Relaxed structures from a DFT study of a free-standing (111) film of 5 cation layers cut from non-polar orthorhombic (Pbcn) ZrO2; indexed on a 5.0 × 5.6 × 5.2 Å cell, with 2 H2O taken up on each face per 48 Å² cell

They can include metastable forms, forms that only their symmetry keeps from distorting, and reference structures, such as a clean host or a free molecule. Many lattices were held, and may come from another functional. Learned potentials proposed many of the starting structures, and made any amorphous part.

A film (8 H, 44 O and 20 Zr atoms), relaxed in r2SCAN+rVV10:
72
Lattice="7.2216 0 0 -3.5017 6.6749 0 0 0 30.9" pbc="T T F"
H 2.323 3.344 7.01
O 1.373 3.495 7.198
H 1.265 4.448 7.489
H 5.727 1.574 7.564
H 3.432 1.746 7.561
O 4.01 2.536 7.573
O 6.466 1.164 8.052
O 2.026 0.929 8.401
O 0.923 5.687 8.5
Zr 0.785 2.37 9.064
O 4.202 5.245 9.101
Zr -0.974 5.875 9.214
O -0.883 3.695 9.26
Zr 4.35 3.144 9.474
Zr 2.512 6.366 9.496
O 2.3 3.368 10.042
O 4.549 1.207 10.228
O 0.215 1.067 10.547
O -0.813 5.981 11.192
O 2.113 5.82 11.472
O 4.43 3.656 11.635
Zr 4.166 0.652 12.176
O 0.422 3.356 12.237
Zr 2.424 3.934 12.184
O 2.504 1.78 12.539
Zr 0.511 1.18 12.559
Zr -1.214 4.502 12.629
O 5.755 1.477 13.145
O -2.715 5.971 13.299
O 0.217 5.847 13.596
O 2.671 4.068 14.22
O -1.628 3.936 14.573
O 0.634 1.751 14.701
O 3.881 1.452 15.282
Zr 5.882 2.04 15.29
Zr 4.085 5.399 15.265
Zr 2.243 2.605 15.633
Zr 0.446 5.965 15.61
O 2.447 6.552 15.617
O -1.528 6.252 16.199
O 0.734 4.068 16.326
O 3.658 3.936 16.679
O -1.111 2.157 17.304
O 1.822 2.032 17.599
O 0.573 6.527 17.755
Zr 2.097 0.149 18.34
Zr 0.321 3.501 18.271
O 3.824 6.223 18.36
Zr 5.665 0.676 18.724
Zr 3.906 4.068 18.714
O -1.314 4.648 18.663
O 1.899 4.347 19.264
O 4.216 2.184 19.428
O -0.079 2.021 19.708
O 2.393 0.262 20.352
O 5.281 0.12 20.672
O 4.028 4.635 20.857
Zr 3.817 1.637 21.404
Zr 1.979 4.859 21.425
O -0.01 4.307 21.639
Zr 0.082 2.126 21.686
O 2.127 2.758 21.8
Zr -1.677 5.632 21.835
O 5.406 2.315 22.4
O 0.583 0.398 22.498
O 3.363 0.164 22.848
O 2.317 5.467 23.326
H 2.896 6.256 23.339
H 0.601 6.429 23.335
H 5.063 3.554 23.412
O -2.266 4.508 23.702
H 4.006 4.659 23.89

A film (8 H, 44 O and 20 Zr atoms), relaxed in r2SCAN+rVV10:
72
Lattice="7.2216 0 0 -3.5017 6.6749 0 0 0 30.9" pbc="T T F"
H 3.357 3.036 7
O 1.241 3.31 7.206
H 1.125 4.271 7.177
H 5.72 1.576 7.481
O 3.998 2.596 7.579
H 2.779 1.373 7.818
O 6.377 1.249 8.117
O 2.043 0.956 8.327
O 0.826 5.692 8.645
Zr 0.694 2.588 8.984
O 4.155 5.258 9.099
Zr -1.05 5.874 9.329
O -0.953 3.747 9.44
Zr 4.267 3.138 9.518
Zr 2.478 6.407 9.519
O 2.268 3.381 10.074
O 4.514 1.243 10.295
O 0.293 1.049 10.475
O -0.846 6.019 11.276
O 2.128 5.867 11.503
O 4.385 3.708 11.658
O 0.406 3.353 12.229
Zr 2.386 3.969 12.223
Zr 4.159 0.672 12.252
Zr 0.52 1.168 12.491
O 2.497 1.808 12.568
Zr -1.235 4.482 12.659
O 5.781 1.517 13.134
O -2.708 5.988 13.329
O 0.246 5.815 13.615
O 2.674 4.083 14.245
O -1.626 3.942 14.598
O 0.648 1.753 14.703
O 3.902 1.447 15.247
Zr 5.916 2.039 15.299
Zr 4.098 5.413 15.287
Zr 2.26 2.59 15.632
Zr 0.464 5.96 15.63
O 2.46 6.56 15.637
O -1.506 6.263 16.211
O 0.747 4.061 16.336
O 3.673 3.93 16.689
O -1.094 2.156 17.315
O 1.845 2.029 17.604
O 0.592 6.529 17.766
Zr 0.343 3.497 18.28
Zr 2.115 0.149 18.354
O 3.845 6.218 18.362
Zr 5.687 0.673 18.734
Zr 3.928 4.061 18.718
O -1.292 4.646 18.67
O 1.922 4.343 19.273
O 4.239 2.179 19.44
O -0.051 2.012 19.715
O 2.418 0.256 20.365
O 5.306 0.116 20.682
O 4.053 4.633 20.866
Zr 3.843 1.631 21.417
Zr 2.006 4.853 21.434
O 0.016 4.301 21.648
Zr 0.109 2.12 21.695
O 2.153 2.753 21.811
Zr -1.651 5.624 21.847
O 5.433 2.311 22.41
O 0.61 0.393 22.51
O 3.391 0.156 22.859
O 2.346 5.461 23.335
H 2.925 6.25 23.347
H 0.629 6.421 23.346
H 5.09 3.548 23.424
O -2.24 4.501 23.714
H 4.031 4.652 23.9

A film (8 H, 44 O and 20 Zr atoms), relaxed in r2SCAN+rVV10:
72
Lattice="7.2216 0 0 -3.5017 6.6749 0 0 0 29.9" pbc="T T F"
H 5.478 2.364 6.998
H 1.499 4.081 7.037
H 2.608 2.503 7.104
O 3.097 3.349 7.16
O 0.538 4.232 7.266
H 0.349 5.204 7.415
O 1.143 1.675 7.905
O 5.526 2.272 7.957
O 0.009 6.617 8.152
O 3.438 5.759 8.451
Zr 1.524 0.049 8.885
Zr 5.28 0.327 8.974
Zr 3.85 3.654 9.016
Zr 0.109 3.043 9.098
O -1.462 4.527 9.41
O 1.934 3.556 9.756
O -0.132 1.171 10.036
O 4.326 1.934 10.178
O 1.334 6.102 10.674
O 2.093 0.15 10.907
O 3.765 4.65 11.105
O -0.026 3.409 11.328
Zr 1.839 4.411 11.745
Zr -1.563 4.825 11.758
Zr 3.882 0.922 11.942
Zr 0.481 1.319 12.043
O 2.348 2.342 12.388
O 5.777 1.139 12.647
O 0.227 5.584 12.826
O -2.48 6.362 13.158
O 5.139 3.793 13.447
O 2.422 4.571 13.786
O 0.356 2.388 13.967
O 3.792 1.141 14.199
Zr 5.653 2.159 14.604
Zr 2.273 2.573 14.657
Zr 4.218 5.294 14.81
Zr 0.825 5.732 14.858
O 6.187 0.069 15.254
O -1.086 5.471 15.507
O 4.061 3.303 15.694
O 1.349 4.087 16.015
O 1.747 1.5 16.299
O -0.971 2.308 16.642
O 4.193 0.077 16.816
O 4.135 5.539 17.048
Zr -1.228 6.529 17.429
Zr 6.104 0.305 17.492
Zr 0.823 3.046 17.67
Zr 4.634 3.469 17.774
O -0.688 4.445 18.177
O 2.709 3.211 18.381
O 0.681 1.041 18.523
O 5.153 1.779 18.839
O 2.171 5.951 19.194
O 2.835 0.016 19.473
O 4.501 4.478 19.686
O 0.739 3.222 20.045
Zr 2.588 4.281 20.41
Zr -0.777 4.696 20.448
Zr 4.635 0.74 20.495
Zr 1.32 1.171 20.492
O 3.054 2.091 21.016
O 0.944 5.546 21.314
O 6.569 1.098 21.359
O -1.841 6.194 21.695
H -0.865 2.024 21.755
O -1.366 3.417 21.936
H -2.624 5.75 22.12
O 3.361 4.667 22.285
H 5.028 3.617 22.405
H 2.71 5.018 22.902

A film (8 H, 44 O and 20 Zr atoms), relaxed in r2SCAN+rVV10:
72
Lattice="7.2216 0 0 -3.5017 6.6749 0 0 0 30.5" pbc="T T F"
H 3.621 3.04 7.004
H 1.403 4.249 7.538
O 2.995 3.333 7.673
O 0.472 4.389 7.826
H 1.824 2.2 7.874
H 0.275 5.364 7.998
O 1.053 1.743 8.306
O 3.402 0.08 8.695
O 5.455 2.394 8.652
O 3.394 5.842 8.969
Zr 1.458 0.073 9.469
Zr 5.224 0.517 9.463
Zr -0.061 3.161 9.603
Zr 3.823 3.686 9.558
O -1.526 4.676 9.954
O 1.875 3.567 10.226
O -0.12 1.255 10.517
O 4.222 2.012 10.784
O 1.303 6.192 11.182
O 2.023 0.204 11.461
O 3.708 4.7 11.603
O -0.114 3.483 11.819
Zr 1.775 4.483 12.206
Zr -1.637 4.888 12.321
Zr 3.819 0.968 12.484
Zr 0.42 1.391 12.564
O 2.271 2.402 12.915
O 5.721 1.207 13.175
O 0.159 5.631 13.341
O -2.561 6.425 13.685
O 5.06 3.851 13.982
O 2.357 4.64 14.282
O 0.284 2.461 14.486
O 3.727 1.201 14.722
Zr 5.588 2.216 15.132
Zr 2.206 2.65 15.159
Zr 4.139 5.356 15.344
Zr 0.758 5.791 15.371
O 6.121 0.13 15.78
O -1.161 5.545 16.016
O 3.989 3.366 16.22
O 1.286 4.155 16.521
O 1.684 1.581 16.817
O -1.036 2.376 17.161
O 4.126 0.124 17.327
O 4.073 5.604 17.587
Zr -1.296 6.614 17.938
Zr 6.027 0.363 18.018
Zr 0.76 3.118 18.182
Zr 4.57 3.523 18.296
O -0.763 4.524 18.682
O 2.637 3.306 18.899
O 0.602 1.127 19.042
O 5.042 1.815 19.321
O 2.123 5.995 19.718
O 2.745 0.077 19.985
O 4.47 4.44 20.276
O 0.648 3.33 20.547
Zr 2.521 4.32 20.943
Zr -0.817 4.846 20.898
Zr 4.622 0.814 21.039
Zr 1.166 1.258 21.033
O 2.95 2.164 21.533
O 6.444 1.252 21.808
O 0.889 5.612 21.85
O -1.93 6.263 22.196
H -1.151 2.641 22.503
H -2.702 5.806 22.627
O -1.348 3.617 22.674
O 3.35 4.675 22.828
H 4.943 3.757 22.964
H 2.723 4.969 23.496
